Relaxed structures: Fm-3m ZrN(100) on P63/mmc MnTe(10-10)

8 cells of ZrN(100) on 3 of MnTe(10-10), with [011] along [0001]; the film is strained by +1.5% and −4.8% in the plane and +0.6% along its normal. The learned potential PET-MAD placed the film on the substrate, for up to three pairs of terminations. DFT then relaxed up to 6 Å on each side of the interface, with the rest of the substrate held and the rest of the film rigid, and the same atoms of each slab alone.

The interface (42 Mn, 48 N, 42 Te and 48 Zr atoms), relaxed in r2SCAN+rVV10:
180
Lattice="0 6.5714 0 -12.3379 0 0 0 0 53.76" pbc="T T F"
Te -10.274 1.645 7.415
Te -6.161 1.645 7.415
Te -2.048 1.645 7.415
Mn -12.332 0.162 8.812
Mn -8.22 0.162 8.812
Mn -4.107 0.162 8.812
Mn -12.331 3.128 8.815
Mn -8.219 3.128 8.815
Mn -4.106 3.128 8.815
Te -10.278 4.931 9.879
Te -6.166 4.931 9.879
Te -2.053 4.931 9.879
Te -8.225 1.643 11.278
Te -4.113 1.643 11.278
Te 0 1.643 11.278
Mn -10.284 3.305 12.436
Mn -6.171 3.305 12.436
Mn -2.058 3.305 12.436
Mn -10.283 6.56 12.439
Mn -6.17 6.56 12.439
Mn -2.057 6.56 12.439
Te -8.225 4.928 13.684
Te -4.113 4.928 13.684
Te 0 4.928 13.684
Te -10.282 1.643 14.871
Te -6.169 1.643 14.871
Te -2.056 1.643 14.871
Mn -8.225 0 16.058
Mn -4.113 0 16.058
Mn 0 0 16.058
Mn -8.225 3.286 16.058
Mn -4.113 3.286 16.058
Mn 0 3.286 16.058
Te -10.282 4.928 17.246
Te -6.169 4.928 17.246
Te -2.056 4.928 17.246
Te -8.225 1.643 18.433
Te -4.113 1.643 18.433
Te 0 1.643 18.433
Mn -10.282 0 19.62
Mn -6.169 0 19.62
Mn -2.056 0 19.62
Mn -10.282 3.286 19.62
Mn -6.169 3.286 19.62
Mn -2.056 3.286 19.62
Te -8.225 4.928 20.807
Te -4.113 4.928 20.807
Te 0 4.928 20.807
Te -10.282 1.643 21.994
Te -6.169 1.643 21.994
Te -2.056 1.643 21.994
Mn -8.225 0 23.182
Mn -4.113 0 23.182
Mn 0 0 23.182
Mn -8.225 3.286 23.182
Mn -4.113 3.286 23.182
Mn 0 3.286 23.182
Te -10.282 4.928 24.369
Te -6.169 4.928 24.369
Te -2.056 4.928 24.369
Te -8.225 1.643 25.556
Te -4.113 1.643 25.556
Te 0 1.643 25.556
Mn -10.283 0.053 26.698
Mn -10.283 3.235 26.7
Mn -6.08 3.3 26.82
Mn -2.149 3.3 26.82
Mn -6.082 6.565 26.819
Mn -2.147 6.565 26.82
Te -12.325 4.931 27.824
Te -8.245 4.931 27.825
Te -4.117 4.938 28.122
Te -10.288 1.648 29.247
Te -6.21 1.65 29.238
Te -2.028 1.65 29.24
Mn -8.214 3.419 30.141
Mn -0.029 3.42 30.141
Mn -8.213 6.45 30.138
Mn -0.03 6.448 30.138
Mn -4.123 0.228 30.864
Mn -4.122 3.021 30.927
Te -10.296 4.936 31.488
Te -6.314 4.933 31.628
Te -1.94 4.932 31.62
Zr -4.157 1.664 34.508
Zr -10.326 4.952 34.54
Zr -7.231 4.952 34.545
Zr -1.084 4.952 34.545
N -11.876 0.033 34.553
N -8.777 0.033 34.554
N -5.693 0.043 34.608
N -2.624 0.042 34.605
Zr -10.327 1.666 34.63
Zr -7.241 1.667 34.629
Zr -1.076 1.667 34.626
N -11.876 3.299 34.555
N -8.777 3.299 34.556
N -5.692 3.288 34.61
N -2.624 3.29 34.608
Zr -4.159 4.951 34.567
N -10.327 1.666 36.786
N -7.245 1.666 36.784
N -4.158 1.666 36.765
N -1.071 1.666 36.783
N -10.327 4.952 36.797
N -7.237 4.952 36.79
N -4.158 4.952 36.763
N -1.079 4.952 36.791
Zr -11.87 0.005 36.879
Zr -8.785 0.005 36.879
Zr -5.696 0.023 36.882
Zr -2.62 0.023 36.882
Zr -11.87 3.327 36.879
Zr -8.784 3.327 36.879
Zr -5.696 3.309 36.882
Zr -2.62 3.309 36.882
N -11.869 0.023 39.155
N -8.785 0.023 39.155
N -5.7 0.023 39.155
N -2.616 0.023 39.155
Zr -10.327 1.666 39.155
Zr -7.242 1.666 39.155
Zr -4.158 1.666 39.155
Zr -1.073 1.666 39.155
N -11.869 3.309 39.155
N -8.785 3.309 39.155
N -5.7 3.309 39.155
N -2.616 3.309 39.155
Zr -10.327 4.952 39.155
Zr -7.242 4.952 39.155
Zr -4.158 4.952 39.155
Zr -1.073 4.952 39.155
Zr -11.869 0.023 41.46
Zr -8.785 0.023 41.46
Zr -5.7 0.023 41.46
Zr -2.616 0.023 41.46
N -10.327 1.666 41.46
N -7.242 1.666 41.46
N -4.158 1.666 41.46
N -1.073 1.666 41.46
Zr -11.869 3.309 41.46
Zr -8.785 3.309 41.46
Zr -5.7 3.309 41.46
Zr -2.616 3.309 41.46
N -10.327 4.952 41.46
N -7.242 4.952 41.46
N -4.158 4.952 41.46
N -1.073 4.952 41.46
Zr -10.328 1.664 43.745
Zr -7.243 1.664 43.745
Zr -4.159 1.664 43.745
Zr -1.074 1.664 43.745
Zr -10.328 4.95 43.745
Zr -7.243 4.95 43.745
Zr -4.159 4.95 43.745
Zr -1.074 4.95 43.745
N -11.868 0.022 43.779
N -8.784 0.022 43.779
N -5.699 0.022 43.779
N -2.615 0.022 43.779
N -11.868 3.307 43.779
N -8.784 3.307 43.779
N -5.699 3.307 43.779
N -2.615 3.307 43.779
Zr -11.868 0.023 45.946
Zr -8.784 0.023 45.946
Zr -5.699 0.023 45.946
Zr -2.615 0.023 45.946
Zr -11.868 3.309 45.946
Zr -8.784 3.309 45.946
Zr -5.699 3.309 45.946
Zr -2.615 3.309 45.946
N -10.324 1.666 46.154
N -7.239 1.666 46.154
N -4.155 1.666 46.154
N -1.07 1.666 46.154
N -10.324 4.952 46.154
N -7.239 4.952 46.154
N -4.155 4.952 46.154
N -1.07 4.952 46.154

The strained slab of Fm-3m ZrN(100) alone (48 N and 48 Zr atoms), relaxed in r2SCAN+rVV10:
96
Lattice="0 6.5714 0 -12.3379 0 0 0 0 25.6" pbc="T T F"
N -11.872 0.027 6.988
N -8.787 0.027 6.988
N -5.703 0.027 6.988
N -2.618 0.027 6.988
N -11.872 3.312 6.988
N -8.787 3.312 6.988
N -5.702 3.312 6.988
N -2.618 3.312 6.988
Zr -10.329 1.669 7.161
Zr -7.245 1.669 7.161
Zr -4.16 1.669 7.161
Zr -1.076 1.669 7.161
Zr -10.329 4.955 7.161
Zr -7.245 4.955 7.161
Zr -4.161 4.955 7.161
Zr -1.076 4.955 7.161
N -10.33 1.669 9.335
N -7.245 1.669 9.334
N -4.161 1.669 9.334
N -1.076 1.669 9.335
N -10.33 4.955 9.335
N -7.245 4.955 9.335
N -4.161 4.955 9.335
N -1.077 4.955 9.335
Zr -11.872 0.026 9.373
Zr -8.787 0.026 9.373
Zr -5.703 0.027 9.373
Zr -2.619 0.027 9.373
Zr -11.872 3.312 9.372
Zr -8.787 3.312 9.373
Zr -5.703 3.312 9.373
Zr -2.619 3.312 9.373
N -11.872 0.026 11.648
N -8.788 0.026 11.648
N -5.703 0.026 11.648
N -2.619 0.026 11.648
Zr -10.33 1.669 11.648
Zr -7.245 1.669 11.648
Zr -4.161 1.669 11.648
Zr -1.077 1.669 11.648
N -11.872 3.312 11.648
N -8.788 3.312 11.648
N -5.703 3.312 11.648
N -2.619 3.312 11.648
Zr -10.33 4.955 11.648
Zr -7.245 4.955 11.648
Zr -4.161 4.955 11.648
Zr -1.077 4.955 11.648
Zr -11.872 0.026 13.952
Zr -8.788 0.026 13.952
Zr -5.703 0.026 13.952
Zr -2.619 0.026 13.952
N -10.33 1.669 13.952
N -7.245 1.669 13.952
N -4.161 1.669 13.952
N -1.077 1.669 13.952
Zr -11.872 3.312 13.952
Zr -8.788 3.312 13.952
Zr -5.703 3.312 13.952
Zr -2.619 3.312 13.952
N -10.33 4.955 13.952
N -7.245 4.955 13.952
N -4.161 4.955 13.952
N -1.077 4.955 13.952
Zr -10.331 1.667 16.238
Zr -7.247 1.667 16.238
Zr -4.162 1.667 16.238
Zr -1.078 1.667 16.238
Zr -10.331 4.953 16.238
Zr -7.247 4.953 16.238
Zr -4.162 4.953 16.238
Zr -1.078 4.953 16.238
N -11.871 0.025 16.271
N -8.787 0.025 16.271
N -5.702 0.025 16.271
N -2.618 0.025 16.271
N -11.871 3.31 16.271
N -8.787 3.31 16.271
N -5.702 3.31 16.271
N -2.618 3.31 16.271
Zr -11.871 0.026 18.438
Zr -8.787 0.026 18.438
Zr -5.702 0.026 18.438
Zr -2.618 0.026 18.438
Zr -11.871 3.312 18.438
Zr -8.787 3.312 18.438
Zr -5.702 3.312 18.438
Zr -2.618 3.312 18.438
N -10.327 1.669 18.647
N -7.242 1.669 18.647
N -4.158 1.669 18.647
N -1.073 1.669 18.647
N -10.327 4.955 18.647
N -7.242 4.955 18.647
N -4.158 4.955 18.647
N -1.073 4.955 18.647
